Relaxed structures from a DFT study of the ligand transfer F* + Zn(C2H5)2 → C2H5* + ZnF(C2H5), which hands C2H5 to a top Hf atom (originally bonded to 5 F and 1 O) on amorphous HfO2 with 6.7 F per nm²

They can include metastable forms and reference structures, such as a clean host or a free molecule. Learned potentials proposed many of the starting structures, and made any amorphous part.

A slab (C4F8H16Hf28O55Zn), relaxed in r2SCAN+rVV10 with the first 49 atoms held:
112
Lattice="11.0452 0 0 -0.3012 10.8186 0 0 0 30" pbc="T T F"
H 3.936 6.808 6
O 4.147 7.473 6.655
H 0.503 1.544 7.021
H 2.618 3.776 7.005
O 1.034 0.885 7.479
O 1.971 3.436 7.627
H 6.892 8.544 7.691
O 1.544 9.102 7.87
O 9.528 8.735 8.066
Hf 3.057 7.979 8.209
H 4.377 10.627 8.22
O 2.018 6.307 8.3
O 4.565 9.685 8.312
O 6.901 8.257 8.61
Hf -0.088 9.996 8.559
O 10.165 4.413 8.75
Hf 2.333 1.742 8.914
O 4.261 1.958 8.916
Hf 1.026 4.792 8.981
H 6.879 6.044 8.958
O 9.872 0.572 9.287
O 6.962 5.309 9.578
O 7.571 2.533 9.751
Hf 8.725 8.243 9.782
O 1.72 0.124 9.932
Hf 5.617 9.168 10.042
O 1.548 3.061 10.13
Hf 8.717 4.309 10.109
O 3.958 7.954 10.117
Hf 5.618 2.347 10.356
O 9.403 6.454 10.389
O 10.53 9.066 10.431
O 5.564 0.263 10.567
Hf 8.797 1.012 10.78
O 7.66 9.826 10.836
O 0.983 5.385 10.872
O 5.046 4.194 10.951
O 6.887 7.56 10.973
O 9.74 2.813 11.216
Hf 6.206 5.764 11.69
O 1.466 8.172 11.661
Hf 0.733 10.249 11.7
Hf -0.152 6.857 11.828
Hf 0.517 3.438 11.92
O 7.726 4.499 11.956
O 4.279 2.079 12.061
O 6.846 1.814 12.203
Hf 3.387 7.977 12.179
O 5.192 9.052 12.168
O 9.973 0.181 12.25
O 0.996 1.506 12.343
O 4.191 6.148 12.364
O 10.294 5.049 12.615
O 2.8 10.206 12.586
Hf 5.129 0.298 12.659
Hf 7.383 8.714 12.733
Hf 4.028 3.96 12.805
O 9.414 8.122 12.795
O 2.044 4.127 13.176
O 6.855 6.844 13.393
O 6.669 10.443 13.522
Hf 7.388 3.173 13.609
O 5.774 4.362 13.655
O 0.447 9.906 13.716
O 0.398 6.87 13.93
Hf 10.764 1.083 13.979
O -0.044 3.161 14.238
O 2.969 8.112 14.23
O 8.813 1.78 14.268
O 4.457 0.168 14.6
O 3.781 2.791 14.553
Hf 10.285 5.136 14.6
O 8.29 4.758 14.74
Hf 10.153 8.614 14.742
Hf 2.234 10.131 14.766
O 7.917 8.69 14.88
O 1.551 1.213 15.017
Hf 1.899 3.345 15.117
Hf 7.904 0.173 15.166
Hf 7.51 6.633 15.245
O 6.47 1.825 15.251
O 9.604 10.524 15.316
O 3.302 5.271 15.37
Hf 1.892 6.881 15.399
O 9.495 6.832 15.62
F 5.503 7.237 15.744
O 0.837 5.049 15.84
O 0.955 8.645 15.861
Hf 4.565 1.674 15.979
H 9.022 3.039 16.543
F 5.197 3.717 16.616
F 3.288 0.04 16.651
Hf 4.624 5.648 16.761
F 2.8 2.757 16.88
F 6.78 5.675 16.938
F 6.993 10.635 16.995
F 3.158 7.164 17.052
Zn 6.998 2.075 17.634
C 8.809 2.799 17.592
H 10.015 0.966 17.658
H 10.905 2.417 18.103
H 8.772 3.762 18.112
H 4.189 1.757 18.221
C 9.927 1.926 18.171
H 4.786 10.166 18.371
C 5.242 1.526 18.455
F 4.257 5.351 18.599
C 5.303 0.133 19.094
H 9.76 1.705 19.228
H 5.388 2.297 19.23
H 5.994 10.744 19.498
H 4.582 0.041 19.909

A slab (C4F8H16Hf28O55Zn), relaxed in r2SCAN+rVV10 with the first 49 atoms held:
112
Lattice="11.0452 0 0 -0.3012 10.8186 0 0 0 30" pbc="T T F"
H 3.936 6.808 6
O 4.147 7.473 6.655
H 0.503 1.544 7.021
H 2.618 3.776 7.005
O 1.034 0.885 7.479
O 1.971 3.436 7.627
H 6.892 8.544 7.691
O 1.544 9.102 7.87
O 9.528 8.735 8.066
Hf 3.057 7.979 8.209
H 4.377 10.627 8.22
O 2.018 6.307 8.3
O 4.565 9.685 8.312
O 6.901 8.257 8.61
Hf -0.088 9.996 8.559
O 10.165 4.413 8.75
Hf 2.333 1.742 8.914
O 4.261 1.958 8.916
Hf 1.026 4.792 8.981
H 6.879 6.044 8.958
O 9.872 0.572 9.287
O 6.962 5.309 9.578
O 7.571 2.533 9.751
Hf 8.725 8.243 9.782
O 1.72 0.124 9.932
Hf 5.617 9.168 10.042
O 1.548 3.061 10.13
Hf 8.717 4.309 10.109
O 3.958 7.954 10.117
Hf 5.618 2.347 10.356
O 9.403 6.454 10.389
O 10.53 9.066 10.431
O 5.564 0.263 10.567
Hf 8.797 1.012 10.78
O 7.66 9.826 10.836
O 0.983 5.385 10.872
O 5.046 4.194 10.951
O 6.887 7.56 10.973
O 9.74 2.813 11.216
Hf 6.206 5.764 11.69
O 1.466 8.172 11.661
Hf 0.733 10.249 11.7
Hf -0.152 6.857 11.828
Hf 0.517 3.438 11.92
O 7.726 4.499 11.956
O 4.279 2.079 12.061
O 6.846 1.814 12.203
Hf 3.387 7.977 12.179
O 5.192 9.052 12.168
O 9.966 0.181 12.254
O 0.991 1.504 12.342
O 4.19 6.148 12.366
O 10.293 5.047 12.611
O 2.799 10.205 12.583
Hf 5.131 0.299 12.657
Hf 7.386 8.716 12.731
Hf 4.03 3.959 12.807
O 9.415 8.122 12.792
O 2.046 4.12 13.184
O 6.86 6.845 13.388
O 6.671 10.446 13.524
Hf 7.389 3.172 13.612
O 5.775 4.365 13.656
O 0.441 9.909 13.716
O 0.398 6.865 13.925
Hf 10.757 1.085 13.983
O -0.041 3.162 14.237
O 2.965 8.112 14.227
O 8.808 1.782 14.275
O 4.454 0.179 14.597
O 3.789 2.797 14.561
Hf 10.289 5.133 14.596
O 8.294 4.758 14.738
Hf 10.151 8.617 14.743
Hf 2.232 10.125 14.757
O 7.921 8.69 14.874
O 1.55 1.217 15.015
Hf 1.905 3.339 15.126
Hf 7.895 0.166 15.173
Hf 7.517 6.634 15.239
O 6.469 1.841 15.26
O 9.597 10.526 15.327
O 3.295 5.269 15.385
Hf 1.886 6.879 15.398
O 9.499 6.832 15.617
F 5.508 7.242 15.722
O 0.835 5.044 15.845
O 0.945 8.639 15.855
Hf 4.564 1.669 15.984
H 8.968 3.207 16.597
F 2.96 10.812 16.629
F 5.182 3.735 16.651
Hf 4.63 5.675 16.756
F 2.833 2.71 16.892
F 6.787 5.685 16.934
F 6.857 10.564 16.939
F 3.163 7.198 17.026
H 9.505 1.833 17.546
Zn 6.987 2.078 17.603
C 8.832 2.701 17.559
H 4.376 0.943 18.146
C 5.304 1.436 18.478
H 10.263 3.97 18.627
F 4.273 5.479 18.61
C 9.223 3.64 18.707
H 8.596 4.534 18.72
H 5.813 0.574 18.93
H 4.296 3.253 19.162
C 4.909 2.45 19.562
H 9.115 3.157 19.68
H 5.784 2.917 20.021
H 4.344 1.967 20.363

A slab (C4F8H16Hf28O55Zn), relaxed in r2SCAN+rVV10 with the first 49 atoms held:
112
Lattice="11.0452 0 0 -0.3012 10.8186 0 0 0 30" pbc="T T F"
H 3.936 6.808 6
O 4.147 7.473 6.655
H 0.503 1.544 7.021
H 2.618 3.776 7.005
O 1.034 0.885 7.479
O 1.971 3.436 7.627
H 6.892 8.544 7.691
O 1.544 9.102 7.87
O 9.528 8.735 8.066
Hf 3.057 7.979 8.209
H 4.377 10.627 8.22
O 2.018 6.307 8.3
O 4.565 9.685 8.312
O 6.901 8.257 8.61
Hf -0.088 9.996 8.559
O 10.165 4.413 8.75
Hf 2.333 1.742 8.914
O 4.261 1.958 8.916
Hf 1.026 4.792 8.981
H 6.879 6.044 8.958
O 9.872 0.572 9.287
O 6.962 5.309 9.578
O 7.571 2.533 9.751
Hf 8.725 8.243 9.782
O 1.72 0.124 9.932
Hf 5.617 9.168 10.042
O 1.548 3.061 10.13
Hf 8.717 4.309 10.109
O 3.958 7.954 10.117
Hf 5.618 2.347 10.356
O 9.403 6.454 10.389
O 10.53 9.066 10.431
O 5.564 0.263 10.567
Hf 8.797 1.012 10.78
O 7.66 9.826 10.836
O 0.983 5.385 10.872
O 5.046 4.194 10.951
O 6.887 7.56 10.973
O 9.74 2.813 11.216
Hf 6.206 5.764 11.69
O 1.466 8.172 11.661
Hf 0.733 10.249 11.7
Hf -0.152 6.857 11.828
Hf 0.517 3.438 11.92
O 7.726 4.499 11.956
O 4.279 2.079 12.061
O 6.846 1.814 12.203
Hf 3.387 7.977 12.179
O 5.192 9.052 12.168
O 9.944 0.187 12.269
O 0.974 1.496 12.352
O 4.177 6.144 12.355
O 10.306 5.042 12.624
O 2.77 10.195 12.584
Hf 5.161 0.322 12.651
Hf 7.39 8.707 12.745
Hf 4.036 3.962 12.811
O 9.407 8.113 12.826
O 2.052 4.092 13.19
O 6.842 6.85 13.386
O 6.705 10.458 13.527
Hf 7.386 3.184 13.6
O 5.773 4.401 13.652
O 0.41 9.894 13.729
Hf 10.737 1.061 14
O 0.399 6.848 13.953
O 2.978 8.084 14.233
O 8.804 1.789 14.328
O -0.032 3.143 14.254
O 3.805 2.727 14.54
O 4.452 0.117 14.553
Hf 10.295 5.111 14.614
O 8.295 4.775 14.688
Hf 10.127 8.608 14.776
Hf 2.227 10.114 14.754
O 7.872 8.659 14.923
O 1.549 1.174 15.019
O 6.415 1.916 14.98
Hf 1.929 3.293 15.128
Hf 7.792 0.25 15.189
Hf 7.492 6.606 15.239
O 9.513 10.514 15.349
O 3.321 5.165 15.379
Hf 1.918 6.87 15.42
O 9.493 6.811 15.654
F 5.488 7.117 15.763
Hf 4.644 1.607 15.918
O 0.874 5.029 15.861
O 0.969 8.635 15.857
H 9.248 3.438 16.417
F 3.361 0.027 16.644
F 6.433 0.18 16.727
F 5.239 3.512 16.786
Hf 4.646 5.489 16.775
F 2.889 2.644 16.87
F 6.792 5.555 16.909
F 3.219 7.078 17.035
H 0.331 2.226 17.237
C 9.602 3.528 17.45
H 9.913 1.347 17.606
C 10.437 2.291 17.801
Zn 10.579 5.163 17.91
H 8.676 3.537 18.037
H 0.657 7.433 18.028
F 4.192 5.261 18.599
C 0.386 6.671 18.769
H 10.728 2.276 18.854
H 1.337 6.336 19.2
H 9.627 7.712 19.448
C 10.57 7.333 19.853
H 0.036 8.18 20.32
H 10.313 6.632 20.65

A slab (C2F7H11Hf28O55), relaxed in r2SCAN+rVV10 with the first 49 atoms held:
103
Lattice="11.0452 0 0 -0.3012 10.8186 0 0 0 30" pbc="T T F"
H 3.936 6.808 6
O 4.147 7.473 6.655
H 0.503 1.544 7.021
H 2.618 3.776 7.005
O 1.034 0.885 7.479
O 1.971 3.436 7.627
H 6.892 8.544 7.691
O 1.544 9.102 7.87
O 9.528 8.735 8.066
Hf 3.057 7.979 8.209
H 4.377 10.627 8.22
O 2.018 6.307 8.3
O 4.565 9.685 8.312
O 6.901 8.257 8.61
Hf -0.088 9.996 8.559
O 10.165 4.413 8.75
Hf 2.333 1.742 8.914
O 4.261 1.958 8.916
Hf 1.026 4.792 8.981
H 6.879 6.044 8.958
O 9.872 0.572 9.287
O 6.962 5.309 9.578
O 7.571 2.533 9.751
Hf 8.725 8.243 9.782
O 1.72 0.124 9.932
Hf 5.617 9.168 10.042
O 1.548 3.061 10.13
Hf 8.717 4.309 10.109
O 3.958 7.954 10.117
Hf 5.618 2.347 10.356
O 9.403 6.454 10.389
O 10.53 9.066 10.431
O 5.564 0.263 10.567
Hf 8.797 1.012 10.78
O 7.66 9.826 10.836
O 0.983 5.385 10.872
O 5.046 4.194 10.951
O 6.887 7.56 10.973
O 9.74 2.813 11.216
Hf 6.206 5.764 11.69
O 1.466 8.172 11.661
Hf 0.733 10.249 11.7
Hf -0.152 6.857 11.828
Hf 0.517 3.438 11.92
O 7.726 4.499 11.956
O 4.279 2.079 12.061
O 6.846 1.814 12.203
Hf 3.387 7.977 12.179
O 5.192 9.052 12.168
O 9.942 0.186 12.272
O 0.974 1.495 12.354
O 4.181 6.144 12.36
O 10.299 5.04 12.61
O 2.768 10.194 12.584
Hf 5.159 0.322 12.65
Hf 7.389 8.706 12.745
Hf 4.037 3.96 12.815
O 9.403 8.116 12.821
O 2.051 4.093 13.188
O 6.848 6.842 13.395
O 6.703 10.46 13.516
Hf 7.39 3.179 13.608
O 5.776 4.397 13.658
O 0.411 9.893 13.732
O 0.401 6.853 13.933
Hf 10.736 1.062 14.001
O 2.975 8.084 14.23
O 8.799 1.779 14.342
O -0.041 3.143 14.255
O 3.798 2.727 14.542
O 4.445 0.109 14.552
Hf 10.301 5.131 14.595
O 8.316 4.738 14.742
Hf 10.127 8.614 14.774
Hf 2.224 10.103 14.758
O 7.866 8.673 14.919
O 1.537 1.173 15.03
O 6.405 1.908 14.981
Hf 1.919 3.306 15.132
Hf 7.789 0.228 15.186
Hf 7.495 6.604 15.246
O 3.301 5.153 15.384
Hf 1.917 6.845 15.404
O 9.517 10.517 15.362
O 9.485 6.822 15.625
Hf 4.632 1.6 15.911
O 0.844 5.022 15.85
F 5.539 7.182 15.857
O 0.958 8.607 15.864
F 3.357 0.013 16.646
F 6.445 0.169 16.732
Hf 4.674 5.481 16.749
F 5.211 3.491 16.825
F 2.865 2.624 16.869
F 6.807 5.504 16.891
F 3.207 7.079 17.009
H 2.453 4.029 18.94
C 4.181 5.352 18.881
H 2.039 5.741 18.901
H 4.888 4.63 19.312
C 2.75 5.015 19.301
H 4.466 6.338 19.283
H 2.627 5.015 20.388
